Relaxed structures: R-3m NaTlO2(10-14) on R3m BaTiO3(11-20)

3 cells of NaTlO2(10-14) on 3 of BaTiO3(11-20), with [20-2-1] along [2-201]; the film is strained by +4.0% and −2.5% in the plane and −0.3% along its normal. The learned potential PET-MAD placed the film on the substrate, for up to three pairs of terminations. DFT then relaxed up to 6 Å on each side of the interface, with the rest of the substrate held and the rest of the film rigid, and the same atoms of each slab alone.

The interface (21 Ba, 30 Na, 123 O, 21 Ti and 30 Tl atoms), relaxed in r2SCAN+rVV10:
225
Lattice="-3.9862 5.6645 0 -8.0184 -5.6645 0 0 0 56" pbc="T T F"
O -10.045 -1.433 6.665
O -6.043 -1.433 6.665
O -2.042 -1.433 6.665
Ba -8.023 -0.022 7.698
Ba -4.021 -0.022 7.698
Ba -4.006 5.642 7.698
O -8.06 -2.998 7.841
O -8.044 2.667 7.841
O -4.043 2.667 7.841
Ti -10.016 -2.634 7.921
Ti -6.014 -2.634 7.921
Ti -5.999 3.031 7.921
O -10.047 1.244 9.181
O -6.046 1.244 9.181
O -2.044 1.244 9.181
O -10.05 -1.507 9.332
O -6.048 -1.507 9.332
O -6.033 4.158 9.332
O -8.079 -0.052 10.643
O -4.078 -0.052 10.643
O -0.076 -0.052 10.643
Ti -9.947 0.079 10.639
Ti -5.945 0.079 10.639
Ti -1.944 0.079 10.639
Ba -8.014 -2.841 10.695
Ba -7.999 2.823 10.695
Ba -3.997 2.823 10.695
O -10.051 -1.495 12.095
O -6.049 -1.495 12.095
O -10.043 1.338 12.06
O -6.042 1.338 12.06
O -2.04 1.338 12.06
O -6.034 4.17 12.095
O -8.079 -2.893 13.491
Ti -9.973 -2.778 13.491
Ti -5.972 -2.778 13.491
Ba -8.006 -0.004 13.491
Ba -4.004 -0.004 13.491
O -8.064 2.771 13.491
O -4.062 2.771 13.491
Ti -5.956 2.886 13.491
Ba -3.989 5.661 13.491
O -10.051 -1.495 14.887
O -6.049 -1.495 14.887
O -10.043 1.338 14.922
O -6.042 1.338 14.922
O -2.04 1.338 14.922
O -6.034 4.17 14.887
Ba -8.013 -2.836 16.318
O -8.071 -0.061 16.318
O -4.07 -0.061 16.318
Ti -9.966 0.054 16.318
Ti -5.964 0.054 16.318
Ti -1.962 0.054 16.318
Ba -7.998 2.828 16.318
Ba -3.997 2.828 16.318
O -4.054 5.604 16.318
O -10.051 -1.495 17.749
O -6.049 -1.495 17.749
O -10.043 1.338 17.714
O -6.042 1.338 17.714
O -2.04 1.338 17.714
O -6.034 4.17 17.749
O -8.079 -2.893 19.145
Ti -9.973 -2.778 19.145
Ti -5.972 -2.778 19.145
Ba -8.006 -0.004 19.145
Ba -4.004 -0.004 19.145
O -8.064 2.771 19.145
O -4.062 2.771 19.145
Ti -5.956 2.886 19.145
Ba -3.989 5.661 19.145
O -10.058 -1.5 20.521
O -6.045 -1.509 20.529
O -6.024 4.196 20.529
O -10.046 1.342 20.566
O -6.043 1.353 20.607
O -2.035 1.354 20.608
Ba -4.037 2.78 21.898
Ba -7.987 -2.817 21.951
O -8.101 -0.065 22.006
O -4.042 -0.06 21.997
Ti -1.941 0.049 21.951
O -0.069 -0.044 21.966
Ti -9.976 0.097 21.954
Ba -8.015 2.808 21.991
Ti -5.948 0.003 22.07
O -10.143 -1.501 23.316
O -5.97 4.15 23.302
O -6.016 -1.457 23.366
O -10.05 1.331 23.359
O -6.004 1.279 23.456
O -2.007 1.259 23.47
Ti -2.093 2.927 24.603
O -8.09 -2.935 24.727
Ti -5.987 3.006 24.708
Ba -4.038 -0.126 24.839
Ba -8.004 -5.654 24.915
Ba -8.128 0.042 24.862
O -3.972 2.567 24.884
O -7.855 2.727 24.886
Ti -6.225 -2.829 24.966
O -9.969 -1.575 25.99
O -5.91 4.248 25.973
O -6.138 -1.325 26.139
O -6.064 -4.117 26.169
Na -3.974 -2.749 27.236
Tl -9.02 -2.15 27.908
O -1.289 1.43 27.904
O -3.957 -0.384 27.978
Na -10.787 0.535 28.02
Na -1.611 -1.082 28.118
Tl -6.137 -0.227 28.065
O -8.338 -0.14 28.091
Tl -3.602 1.753 28.096
O -5.89 1.987 28.111
O -3.288 3.902 28.327
O -6.302 -0.208 30.349
O -8.956 -2.035 30.37
Na -3.909 -0.684 30.436
Tl -8.556 0.188 30.425
Na -1.24 1.207 30.411
O -3.695 1.742 30.42
Tl -5.942 2.14 30.417
O -10.811 0.631 30.467
O -8.194 2.445 30.491
Tl -3.227 3.991 30.513
O -5.538 4.408 30.532
Na -6.602 -2.601 30.565
O -8.662 0.331 32.746
O -5.989 2.219 32.746
O -3.317 4.107 32.746
Na -8.933 -2.121 32.802
Na -6.261 -0.232 32.802
Tl -10.924 0.713 32.801
Na -3.588 1.656 32.802
Tl -8.251 2.601 32.801
Tl -5.578 4.489 32.801
O -6.529 -2.682 32.859
O -3.856 -0.794 32.859
O -1.183 1.094 32.859
O -7.025 -4.838 35.102
O -4.353 -2.95 35.102
O -1.68 -1.062 35.102
Tl -6.614 -2.568 35.158
O -8.878 -2.187 35.215
Tl -3.942 -0.68 35.158
O -6.205 -0.299 35.215
Na -8.61 0.263 35.159
Tl -1.269 1.208 35.158
O -3.532 1.589 35.215
Na -5.937 2.151 35.159
Na -3.264 4.039 35.159
Na -6.973 -4.906 37.515
Na -4.3 -3.018 37.515
O -6.702 -2.454 37.459
Tl -8.964 -2.073 37.514
Na -1.628 -1.13 37.515
O -4.029 -0.566 37.459
Tl -6.291 -0.184 37.514
O -1.356 1.322 37.459
Tl -3.618 1.704 37.514
O -8.555 0.197 37.572
O -5.882 2.085 37.572
O -3.209 3.973 37.572
O -9.051 -1.959 39.816
O -6.378 -0.071 39.816
O -3.706 1.817 39.816
Na -6.65 -2.522 39.872
Na -3.977 -0.634 39.872
Tl -8.64 0.311 39.871
O -10.904 0.692 39.928
Na -1.304 1.254 39.872
Tl -5.968 2.199 39.871
O -8.231 2.58 39.928
Tl -3.295 4.087 39.871
O -5.558 4.468 39.928
Tl -7.004 -4.858 42.228
Tl -4.331 -2.97 42.228
Na -8.999 -2.027 42.228
Tl -1.658 -1.082 42.228
Na -6.326 -0.139 42.228
O -8.728 0.425 42.172
Na -3.654 1.749 42.228
O -6.055 2.313 42.172
O -3.382 4.201 42.172
O -6.594 -2.589 42.285
O -3.922 -0.701 42.285
O -1.249 1.187 42.285
O -7.091 -4.744 44.529
O -4.418 -2.856 44.529
O -1.746 -0.968 44.529
Tl -6.68 -2.474 44.584
O -8.944 -2.094 44.642
Tl -4.007 -0.586 44.584
O -6.271 -0.205 44.642
Na -8.676 0.357 44.585
Tl -1.335 1.302 44.584
O -3.598 1.683 44.642
Na -6.003 2.245 44.585
Na -3.33 4.133 44.585
Na -7.03 -4.823 46.921
Na -4.357 -2.934 46.921
O -6.761 -2.359 46.902
Tl -9.029 -1.978 46.94
Na -1.684 -1.046 46.921
O -4.089 -0.471 46.902
Tl -6.356 -0.09 46.94
O -8.613 0.272 46.948
O -1.416 1.417 46.902
Tl -3.683 1.798 46.94
O -5.94 2.16 46.948
O -3.267 4.048 46.948
Na -6.68 -2.482 49.329
O -9.15 -1.819 49.266
Na -4.007 -0.594 49.329
O -6.477 0.069 49.266
Tl -8.732 0.442 49.261
Na -1.334 1.294 49.329
O -3.804 1.957 49.266
Tl -6.06 2.33 49.261
Tl -3.387 4.218 49.261
O -10.919 0.715 49.359
O -8.246 2.603 49.359
O -5.573 4.491 49.359

The strained slab of R-3m NaTlO2(10-14) alone (30 Na, 60 O and 30 Tl atoms), relaxed in r2SCAN+rVV10:
120
Lattice="-3.9862 5.6645 0 -8.0184 -5.6645 0 0 0 34.56" pbc="T T F"
Na -6.965 -4.912 6.641
Na -4.294 -3.018 6.643
O -6.716 -2.447 6.617
Na -1.622 -1.132 6.643
O -4.045 -0.56 6.617
O -1.371 1.328 6.617
Tl -8.893 -2.17 6.711
Tl -6.221 -0.281 6.71
O -8.459 0.098 6.704
Tl -3.548 1.607 6.711
O -5.787 1.986 6.704
O -3.113 3.874 6.703
O -9.009 -1.996 9.012
O -6.337 -0.108 9.011
Tl -8.59 0.251 9.029
O -3.664 1.78 9.012
Tl -5.917 2.139 9.03
Tl -3.244 4.027 9.029
Na -6.604 -2.566 9.053
Na -3.932 -0.68 9.053
O -10.855 0.627 9.066
Na -1.259 1.21 9.053
O -8.182 2.516 9.066
O -5.509 4.403 9.066
O -8.674 0.364 11.332
O -6.001 2.252 11.332
O -3.329 4.14 11.332
O -6.541 -2.65 11.444
Na -8.945 -2.088 11.388
O -3.868 -0.762 11.444
Na -6.273 -0.2 11.388
Tl -10.936 0.745 11.387
O -1.195 1.126 11.444
Na -3.6 1.688 11.388
Tl -8.263 2.634 11.387
Tl -5.59 4.522 11.387
O -7.037 -4.805 13.688
O -4.365 -2.917 13.688
Tl -6.626 -2.535 13.744
O -1.692 -1.029 13.688
Tl -3.954 -0.647 13.744
Na -8.622 0.296 13.745
Tl -1.281 1.241 13.744
Na -5.949 2.184 13.745
Na -3.277 4.072 13.745
O -8.89 -2.155 13.801
O -6.217 -0.266 13.801
O -3.544 1.622 13.801
O -6.714 -2.422 16.045
O -4.041 -0.534 16.045
O -1.368 1.355 16.045
Na -6.985 -4.873 16.101
Na -4.312 -2.985 16.101
Tl -8.976 -2.04 16.1
Na -1.64 -1.097 16.101
Tl -6.303 -0.152 16.1
Tl -3.63 1.736 16.1
O -8.567 0.229 16.157
O -5.894 2.117 16.157
O -3.221 4.005 16.157
O -9.063 -1.926 18.401
O -6.391 -0.038 18.401
O -3.718 1.85 18.401
Na -6.662 -2.49 18.458
Na -3.989 -0.602 18.458
Tl -8.652 0.343 18.457
O -10.916 0.724 18.514
Na -1.316 1.286 18.458
Tl -5.98 2.232 18.457
O -8.243 2.613 18.514
Tl -3.307 4.12 18.457
O -5.571 4.501 18.514
Tl -7.016 -4.825 20.813
Tl -4.343 -2.937 20.813
Na -9.011 -1.994 20.814
Tl -1.67 -1.049 20.813
Na -6.339 -0.106 20.814
O -8.74 0.457 20.758
Na -3.666 1.782 20.814
O -6.067 2.345 20.758
O -3.394 4.234 20.758
O -6.607 -2.556 20.871
O -3.934 -0.668 20.871
O -1.261 1.22 20.871
O -7.103 -4.712 23.114
O -4.43 -2.824 23.114
O -1.758 -0.936 23.114
Tl -6.692 -2.442 23.17
O -8.956 -2.061 23.227
Tl -4.019 -0.554 23.17
O -6.283 -0.173 23.227
Na -8.688 0.389 23.171
Tl -1.347 1.334 23.17
O -3.61 1.715 23.227
Na -6.015 2.277 23.171
Na -3.342 4.165 23.171
Na -7.042 -4.79 25.507
Na -4.369 -2.902 25.507
O -6.774 -2.327 25.488
Tl -9.041 -1.946 25.526
Na -1.697 -1.014 25.507
O -4.101 -0.439 25.488
Tl -6.368 -0.058 25.526
O -8.625 0.305 25.534
O -1.428 1.449 25.488
Tl -3.695 1.83 25.526
O -5.952 2.193 25.534
O -3.279 4.081 25.534
Tl -8.744 0.474 27.847
Tl -6.072 2.363 27.847
Tl -3.399 4.251 27.847
Na -6.692 -2.45 27.915
O -9.162 -1.787 27.852
Na -4.019 -0.562 27.915
O -6.489 0.102 27.852
O -10.931 0.747 27.945
Na -1.346 1.327 27.915
O -3.816 1.99 27.852
O -8.258 2.635 27.945
O -5.585 4.524 27.945
